Relaxed surfaces of HgCrO4 (Cmcm)

Miller indices refer to the conventional cell with roughly a = 5.7 Å, b = 9.0 Å, c = 7.0 Å. A slab's termination, or an adsorbate's site, needn't be the most stable one. Unless it was free, the lattice is the bulk crystal's, which may come from another functional.

A (011) slab (8 Cr, 8 Hg and 32 O atoms), relaxed in r2SCAN+rVV10 with the first 16 atoms held:
48
Lattice="5.7472 0 0 0 11.1337 0 0 0 24.9947" pbc="T T F"
Cr 2.874 9.146 10.479
Hg 0 0 11.132
Hg 2.874 5.567 11.132
Cr 2.874 1.987 11.786
O 2.874 9.29 12.088
O 2.874 3.538 12.24
O 1.497 1.246 12.395
O 4.25 1.246 12.395
O 1.377 6.562 12.6
O 4.371 6.562 12.6
O 0 4.27 12.755
O 0 9.652 12.907
Cr 0 5.82 13.209
Hg 0 2.241 13.862
Hg 2.874 7.808 13.862
Cr 0 9.795 14.516
O 0 5.129 7.178
O 1.333 2.154 7.259
O 4.414 2.154 7.259
O 0 10.894 7.327
Cr 0 1.383 7.823
Hg 0 9.049 8.205
Hg 2.874 3.332 8.348
Cr 0 5.474 8.704
O 0 7.134 8.926
O 0 1.51 9.431
O 1.39 4.804 9.388
O 4.357 4.804 9.388
O 1.516 9.909 9.887
O 4.231 9.909 9.887
O 2.874 7.585 10.013
O 2.874 1.849 10.186
O 0 5.958 14.809
O 0 0.223 14.981
O 1.357 9.033 15.107
O 4.39 9.033 15.107
O 1.484 3.004 15.607
O 4.263 3.004 15.607
O 2.874 6.298 15.564
O 2.874 0.674 16.068
Cr 2.874 2.334 16.291
Hg 0 4.476 16.647
Hg 2.874 9.892 16.79
Cr 2.874 6.425 17.171
O 1.54 5.653 17.736
O 4.207 5.653 17.736
O 2.874 8.048 17.668
O 2.874 2.679 17.817

A (010) slab (6 Cr, 6 Hg and 24 O atoms), relaxed in r2SCAN+rVV10:
36
Lattice="5.7472 0 0 0 7.0641 0 0 0 26.9484" pbc="T T F"
O 0 0.465 7.192
O 0 3.067 7.192
Cr 0 1.766 8.081
O 1.442 1.766 9.048
O 4.305 1.766 9.048
Hg 2.874 0.026 9.229
Hg 2.874 3.506 9.229
O 1.425 5.298 9.253
O 4.322 5.298 9.253
Cr 0 5.298 10.187
O 0 3.98 11.103
O 0 6.616 11.103
O 2.874 0.437 11.59
O 2.874 3.095 11.59
Cr 2.874 1.766 12.491
O 1.473 1.766 13.437
O 4.275 1.766 13.437
Hg 0 0 13.474
Hg 0 3.532 13.474
O 1.473 5.298 13.512
O 4.275 5.298 13.512
Cr 2.874 5.298 14.457
O 2.874 3.969 15.358
O 2.874 6.627 15.358
O 0 0.448 15.845
O 0 3.084 15.845
Cr 0 1.766 16.762
O 1.425 1.766 17.695
O 4.322 1.766 17.695
Hg 2.874 3.558 17.72
Hg 2.874 7.038 17.72
O 1.442 5.298 17.901
O 4.305 5.298 17.901
Cr 0 5.298 18.867
O 0 3.997 19.756
O 0 6.599 19.756
